Relaxed point defects in Sn2WO5 (P21/c)

Each is one defect in a periodic cell, named by the atoms that it adds and removes. Nearby atoms may have rearranged, and its site needn't be the most stable one. Unless it was free, the lattice is the bulk crystal's, which may come from another functional.

One interstitial Se atom (O80SeSn32W16, charge +1, atomic moments summing to 0.8 μB), loosely relaxed in HSE06:
129
Lattice="4.3439 0 -9.6803 0 13.6506 0 11.5424 0 9.6133" pbc="T T T"
Sn 4.375 2.359 -8.596
O 6.298 10.238 -7.502
Sn 6.56 12.398 -7.321
O 4.472 3.384 -6.849
Sn 4.633 5.616 -6.754
O 5.855 7.778 -6.727
O 8.422 12.118 -6.257
O 3.96 0.921 -6.154
W 6.059 9.282 -5.842
O 6.401 5.271 -5.606
O 4.281 9.861 -5.595
O 7.906 9.351 -5.438
Sn 8.235 2.022 -5.291
W 4.165 2.343 -5.187
O 2.402 2.958 -4.946
O 6.351 11.272 -4.949
O 6.014 2.488 -4.753
O 9.949 10.651 -4.669
W 8.209 11.375 -4.483
Sn 4.05 11.681 -4.427
O 4.415 4.361 -4.266
O 8.034 3.855 -4.068
O 5.928 8.501 -4.068
W 6.277 4.471 -3.855
Sn 10.153 4.748 -3.831
Sn 2.194 4.821 -3.828
O 8.44 12.857 -3.622
O 4.046 1.518 -3.451
O 6.485 5.95 -2.94
Sn 7.682 8.21 -2.898
O 7.84 10.43 -2.824
Sn 12.304 8.166 -2.683
Sn 4.343 8.288 -2.658
O 12.131 10.304 -2.722
O 4.12 10.415 -2.681
Sn 5.727 1.4 -2.17
O 5.966 3.512 -2.177
Sn 2.363 1.407 -2.071
O 10.273 3.547 -2.051
Sn 10.395 1.319 -1.991
O 2.297 3.709 -2.014
O 11.682 12.749 -1.901
O 3.563 12.835 -1.847
O 14.072 8.285 -1.52
O 6.098 8.431 -1.487
O 9.715 5.981 -1.217
O 1.817 6.163 -1.171
Sn 7.905 11.643 -1.09
W 11.861 11.236 -1.05
W 3.815 11.336 -0.984
O 12.189 1.607 -0.852
O 4.09 1.696 -0.836
O 2.021 10.674 -0.822
O 10.09 10.718 -0.802
O 13.765 11.091 -0.683
O 5.672 11.244 -0.613
Sn 13.957 4.823 -0.548
W 9.93 4.481 -0.4
W 2.002 4.646 -0.371
Sn 6.116 4.79 -0.438
O 8.181 3.83 -0.164
O 0.201 4.026 -0.154
O 12.092 9.214 -0.193
O 4.109 9.314 -0.163
O 11.785 4.333 0.094
O 3.821 4.455 0.133
O 15.698 9.633 0.063
O 7.717 9.806 0.095
Se 0.36 13.448 0.069
W 13.905 9.016 0.305
W 5.962 9.157 0.322
Sn 9.777 8.856 0.366
Sn 1.94 8.844 0.487
O 10.216 2.402 0.558
O 2.153 2.584 0.576
O 5.814 2.926 0.729
O 13.872 2.946 0.697
O 3.694 12.023 0.8
O 11.819 11.955 0.753
W 12.06 2.322 0.925
Sn 7.975 1.995 1.016
W 4.036 2.408 0.967
O 14.089 7.511 1.123
O 6.168 7.655 1.139
O 9.799 5.209 1.412
O 1.83 5.36 1.459
O 12.32 0.826 1.793
O 4.194 0.89 1.817
O 13.631 9.979 1.943
Sn 5.53 12.296 1.889
O 5.637 10.085 1.984
Sn 13.538 12.268 1.988
O 9.947 10.135 2.102
Sn 10.164 12.249 2.068
O 3.781 3.336 2.65
O 11.805 3.259 2.614
Sn 11.557 5.388 2.57
Sn 3.607 5.473 2.609
O 8.072 3.198 2.769
Sn 8.216 5.424 2.823
O 9.453 7.695 2.866
O 11.843 12.172 3.382
O 7.516 0.766 3.575
Sn 5.742 8.864 3.757
Sn 13.741 8.87 3.764
W 9.63 9.177 3.784
O 9.976 5.156 3.99
O 7.87 9.765 3.984
O 11.495 9.322 4.216
Sn 11.885 1.997 4.376
W 7.729 2.254 4.426
O 5.977 2.91 4.656
O 9.871 11.161 4.667
O 9.587 2.383 4.911
O 13.498 10.74 4.869
W 11.721 11.318 5.085
Sn 7.639 11.603 5.211
O 8.001 4.291 5.347
O 11.625 3.821 5.544
O 9.51 8.376 5.533
W 9.849 4.389 5.763
O 11.876 12.696 6.132
O 7.575 1.498 6.221
O 10.035 5.898 6.648
Sn 11.276 8.026 6.691
O 11.408 10.253 6.773
Sn 9.378 1.319 7.334
O 9.576 3.46 7.444
Sn 11.492 11.266 8.476

One interstitial Se atom (O80SeSn32W16), loosely relaxed in HSE06:
129
Lattice="4.3439 0 -9.6803 0 13.6506 0 11.5424 0 9.6133" pbc="T T T"
Sn 4.374 2.322 -8.531
O 6.303 10.218 -7.511
Sn 6.525 12.383 -7.384
O 4.474 3.406 -6.78
Sn 4.632 5.618 -6.733
O 5.886 7.766 -6.712
O 8.379 12.142 -6.273
O 3.966 0.924 -6.097
W 6.075 9.278 -5.838
O 6.391 5.276 -5.57
O 4.295 9.838 -5.602
O 7.924 9.369 -5.443
Sn 8.227 2.043 -5.267
W 4.157 2.358 -5.152
O 2.388 2.958 -4.918
O 6.345 11.265 -4.948
O 6.007 2.501 -4.701
O 9.955 10.7 -4.7
W 8.205 11.392 -4.501
Sn 4.047 11.658 -4.433
O 4.403 4.38 -4.202
O 5.958 8.496 -4.063
O 8.025 3.868 -4.034
W 6.264 4.483 -3.818
Sn 2.173 4.817 -3.799
Sn 10.135 4.765 -3.83
O 8.425 12.869 -3.629
O 4.039 1.539 -3.406
O 6.481 5.965 -2.907
Sn 7.72 8.224 -2.897
O 7.862 10.438 -2.833
Sn 12.3 8.163 -2.724
O 12.139 10.297 -2.746
O 4.157 10.394 -2.687
Sn 4.39 8.265 -2.638
Sn 5.735 1.415 -2.153
O 5.962 3.53 -2.136
O 10.253 3.552 -2.059
Sn 10.386 1.334 -1.964
Sn 2.367 1.395 -2.018
O 2.278 3.708 -1.983
O 11.722 12.741 -1.91
O 3.562 12.803 -1.854
O 14.058 8.27 -1.563
O 6.148 8.432 -1.475
O 9.694 5.981 -1.236
O 1.819 6.164 -1.143
W 11.878 11.222 -1.059
Sn 7.946 11.649 -1.096
W 3.838 11.306 -0.991
O 12.199 1.624 -0.861
O 4.113 1.683 -0.801
O 2.08 10.605 -0.817
O 10.098 10.705 -0.826
O 13.741 11.022 -0.669
O 5.692 11.24 -0.6
Sn 13.963 4.828 -0.548
W 9.91 4.486 -0.405
Sn 6.103 4.813 -0.406
W 1.991 4.646 -0.339
O 8.162 3.833 -0.168
O 12.079 9.174 -0.217
O 4.154 9.289 -0.159
O 0.202 4.062 -0.086
O 15.711 9.554 0.013
Se 0.036 13.564 -0.04
O 11.752 4.364 0.093
O 7.746 9.826 0.1
O 3.825 4.477 0.166
Sn 9.799 8.841 0.341
W 13.906 8.988 0.274
W 5.998 9.169 0.336
O 10.208 2.416 0.529
Sn 1.957 8.808 0.49
O 2.186 2.606 0.582
O 13.815 3.032 0.739
O 11.822 11.959 0.733
O 5.816 2.955 0.762
O 3.695 12.024 0.788
W 12.065 2.341 0.92
Sn 7.962 2.007 1.021
W 4.037 2.424 0.99
O 14.066 7.472 1.081
O 6.218 7.674 1.166
O 9.761 5.224 1.406
O 1.839 5.367 1.497
O 12.343 0.84 1.779
O 4.196 0.904 1.842
O 13.655 9.942 1.915
Sn 5.512 12.325 1.89
O 5.654 10.101 1.989
Sn 13.562 12.262 1.953
O 9.953 10.127 2.07
Sn 10.191 12.241 2.078
O 11.747 3.25 2.619
Sn 11.525 5.379 2.565
Sn 3.606 5.478 2.641
O 3.767 3.345 2.68
O 8.051 3.213 2.764
Sn 8.192 5.428 2.829
O 9.434 7.693 2.838
O 11.88 12.116 3.343
O 7.481 0.782 3.559
Sn 13.744 8.833 3.737
Sn 5.771 8.887 3.76
W 9.648 9.174 3.75
O 9.954 5.155 3.992
O 7.886 9.784 3.968
O 11.508 9.277 4.146
Sn 11.867 1.993 4.369
W 7.702 2.261 4.427
O 5.953 2.95 4.63
O 9.903 11.156 4.633
O 9.561 2.384 4.884
O 13.52 10.691 4.86
W 11.754 11.298 5.08
Sn 7.677 11.607 5.201
O 7.985 4.285 5.367
O 11.611 3.81 5.539
O 9.519 8.373 5.503
W 9.833 4.375 5.767
O 11.944 12.721 6.039
O 7.527 1.508 6.204
O 10.026 5.889 6.64
Sn 11.272 8.018 6.671
O 11.425 10.245 6.723
Sn 9.373 1.28 7.311
O 9.593 3.44 7.441
Sn 11.537 11.262 8.476

One interstitial Se atom (O80SeSn32W16, charge -1, atomic moments summing to 0.8 μB), relaxed in HSE06:
129
Lattice="4.3439 0 -9.6803 0 13.6506 0 11.5424 0 9.6133" pbc="T T T"
Sn 4.512 2.115 -8.646
O 6.369 10.092 -7.57
Sn 6.498 12.211 -7.52
O 4.636 3.297 -6.885
Sn 4.776 5.548 -6.804
O 5.841 7.718 -6.748
O 8.264 12.05 -6.365
O 4.106 0.859 -6.099
W 5.985 9.249 -5.864
O 4.214 9.859 -5.72
O 6.519 5.283 -5.603
O 7.813 9.315 -5.397
Sn 8.411 2.044 -5.257
W 4.305 2.345 -5.24
O 6.235 11.262 -5.086
O 2.538 2.952 -4.995
O 6.16 2.472 -4.771
O 9.816 10.674 -4.724
Sn 3.972 11.752 -4.625
W 8.082 11.343 -4.5
O 4.542 4.348 -4.281
O 8.181 3.884 -4.086
O 5.778 8.484 -4.099
W 6.399 4.443 -3.873
Sn 2.33 4.775 -3.811
Sn 10.314 4.787 -3.784
O 8.338 12.863 -3.733
O 4.166 1.605 -3.429
O 6.557 5.897 -2.883
O 7.628 10.462 -2.869
O 4.106 10.589 -2.854
Sn 4.012 8.467 -2.848
Sn 7.42 8.169 -2.748
O 11.994 10.319 -2.713
Sn 12.251 8.21 -2.561
Sn 5.897 1.309 -2.244
O 6.133 3.461 -2.206
Sn 10.471 1.308 -1.972
Sn 2.629 1.425 -1.971
O 10.363 3.636 -1.981
O 2.493 3.658 -1.988
O 11.361 12.698 -1.893
O 4.081 13.021 -1.925
O 5.664 8.277 -1.527
O 14.072 8.356 -1.5
O 1.99 6.104 -1.179
O 9.844 6.078 -1.156
O 1.963 11.352 -1.123
W 3.731 11.477 -1.132
W 11.609 11.19 -1.001
Sn 7.729 11.418 -0.949
O 12.22 1.611 -0.791
O 4.376 1.742 -0.796
O 9.864 10.55 -0.802
O 3.667 9.474 -0.579
O 13.465 11.22 -0.574
Sn 6.189 4.742 -0.503
O 5.549 10.894 -0.523
Sn 14.135 4.831 -0.439
W 2.157 4.602 -0.339
W 10.02 4.569 -0.345
O 12.043 9.207 -0.29
O 0.393 4.003 -0.092
O 8.236 3.955 -0.138
O 7.477 9.529 -0.033
O 15.572 9.918 0.026
O 11.873 4.431 0.16
O 4.026 4.482 0.153
W 5.444 9.031 0.255
W 13.901 9.182 0.278
Sn 9.446 8.706 0.424
O 10.266 2.534 0.581
O 2.403 2.573 0.581
Sn 2.113 8.461 0.608
O 13.906 2.969 0.746
O 3.733 12.085 0.706
O 6.008 3.069 0.817
O 11.474 11.987 0.753
Se 6.868 6.913 0.918
W 4.241 2.427 1.01
W 12.124 2.402 0.973
Sn 8.098 2.081 1.052
O 4.214 7.954 1.137
O 14.198 7.716 1.157
O 9.871 5.265 1.5
O 2.044 5.392 1.461
O 4.471 0.902 1.832
O 12.276 0.896 1.848
Sn 13.293 12.277 1.843
O 5.632 9.941 1.948
O 13.426 10.079 1.941
Sn 5.499 12.215 1.92
O 9.68 10.104 2.14
Sn 9.927 12.215 2.209
Sn 11.676 5.445 2.568
O 3.947 3.329 2.683
O 11.877 3.322 2.67
Sn 3.823 5.511 2.653
O 8.243 3.203 2.857
Sn 8.357 5.48 3.032
O 9.404 7.659 2.993
O 11.733 12.132 3.312
O 7.644 0.78 3.665
Sn 13.582 8.904 3.685
Sn 5.651 8.814 3.767
W 9.547 9.191 3.848
O 10.21 5.169 4.119
O 7.759 9.719 4.105
O 11.407 9.363 4.184
Sn 12.001 1.983 4.388
W 7.898 2.266 4.5
O 6.153 2.945 4.733
O 9.784 11.216 4.65
O 13.413 10.778 4.866
O 9.745 2.364 5.012
W 11.656 11.392 5.121
Sn 7.542 11.594 5.253
O 8.197 4.295 5.473
O 9.491 8.441 5.62
O 11.804 3.741 5.688
W 10.047 4.405 5.861
O 11.854 12.904 5.936
O 7.715 1.499 6.308
O 10.269 5.892 6.759
Sn 11.276 8.249 6.766
O 11.303 10.482 6.781
Sn 9.48 1.372 7.473
O 9.729 3.478 7.564
Sn 11.314 11.739 8.543

One interstitial Se atom (O80SeSn32W16, charge -2), relaxed in HSE06:
129
Lattice="4.3439 0 -9.6803 0 13.6506 0 11.5424 0 9.6133" pbc="T T T"
Sn 4.513 2.092 -8.68
O 6.366 10.094 -7.554
Sn 6.486 12.212 -7.515
O 4.597 3.279 -6.922
Sn 4.737 5.527 -6.809
O 5.842 7.716 -6.705
O 8.253 12.094 -6.357
O 4.084 0.839 -6.124
W 5.993 9.256 -5.843
O 6.488 5.206 -5.675
O 4.215 9.872 -5.707
O 7.81 9.337 -5.38
Sn 8.397 2.02 -5.291
W 4.303 2.325 -5.269
O 6.235 11.282 -5.08
O 2.53 2.937 -5.005
O 6.155 2.433 -4.843
O 9.823 10.707 -4.725
Sn 3.99 11.759 -4.607
W 8.096 11.365 -4.503
O 4.537 4.326 -4.314
O 8.188 3.866 -4.135
O 5.785 8.523 -4.061
W 6.404 4.424 -3.901
Sn 2.347 4.763 -3.825
Sn 10.303 4.76 -3.802
O 8.348 12.883 -3.726
O 4.167 1.593 -3.455
O 6.586 5.932 -3.023
O 7.634 10.492 -2.865
Sn 4.037 8.46 -2.786
O 4.1 10.587 -2.843
Sn 7.432 8.21 -2.735
O 11.995 10.297 -2.704
Sn 12.262 8.192 -2.535
Sn 5.892 1.319 -2.257
O 6.146 3.45 -2.291
Sn 10.478 1.285 -1.969
Sn 2.624 1.431 -1.987
O 10.365 3.618 -1.993
O 2.502 3.658 -2.004
O 11.384 12.683 -1.897
O 4.053 13.018 -1.926
O 5.699 8.265 -1.471
O 14.088 8.341 -1.478
O 1.974 6.093 -1.204
O 9.806 6.056 -1.162
O 1.956 11.335 -1.097
W 3.728 11.473 -1.12
W 11.601 11.172 -0.994
Sn 7.736 11.47 -0.959
O 12.225 1.585 -0.791
O 4.37 1.759 -0.827
O 9.863 10.575 -0.794
O 3.682 9.473 -0.574
Sn 6.183 4.884 -0.525
O 5.553 10.933 -0.527
O 13.468 11.215 -0.549
W 10.019 4.548 -0.353
Sn 14.132 4.819 -0.441
W 2.132 4.596 -0.348
O 12.054 9.201 -0.289
O 8.26 3.941 -0.115
O 0.367 3.976 -0.127
O 7.482 9.611 -0.025
O 15.573 9.922 0.039
O 11.877 4.413 0.15
O 3.964 4.486 0.204
W 5.472 9.069 0.308
W 13.903 9.186 0.29
O 2.381 2.556 0.545
Sn 9.346 8.651 0.462
O 10.273 2.512 0.575
Sn 2.139 8.459 0.623
O 13.904 2.958 0.731
O 3.72 12.099 0.714
O 5.99 3.071 0.808
O 11.474 11.98 0.763
Sn 8.061 2.089 1.027
W 4.239 2.444 0.988
W 12.123 2.392 0.972
O 14.198 7.723 1.179
O 4.202 7.982 1.175
Se 6.866 7.175 1.259
O 1.975 5.411 1.431
O 9.894 5.259 1.495
O 4.459 0.911 1.806
Sn 13.294 12.269 1.845
O 12.28 0.888 1.853
Sn 5.487 12.265 1.918
O 5.575 10.039 1.973
O 13.428 10.079 1.959
O 9.677 10.068 2.159
Sn 9.92 12.182 2.208
Sn 11.694 5.445 2.563
Sn 3.777 5.498 2.616
O 3.917 3.311 2.671
O 11.887 3.316 2.665
O 8.248 3.179 2.849
Sn 8.392 5.45 3.025
O 9.537 7.617 3.042
O 11.726 12.121 3.318
O 7.654 0.756 3.671
Sn 5.683 8.79 3.715
Sn 13.62 8.908 3.702
W 9.581 9.166 3.872
O 10.232 5.137 4.113
O 7.776 9.67 4.113
O 11.435 9.362 4.218
Sn 12.018 1.973 4.384
W 7.904 2.248 4.496
O 6.159 2.924 4.721
O 9.792 11.193 4.659
O 13.423 10.79 4.876
O 9.747 2.348 5.012
W 11.664 11.389 5.128
Sn 7.548 11.562 5.257
O 8.204 4.286 5.456
O 11.805 3.717 5.698
O 9.505 8.437 5.651
W 10.054 4.388 5.86
O 11.848 12.906 5.939
O 7.717 1.488 6.308
O 10.278 5.878 6.751
Sn 11.294 8.252 6.791
O 11.31 10.484 6.795
Sn 9.48 1.359 7.475
O 9.715 3.467 7.56
Sn 11.318 11.737 8.558
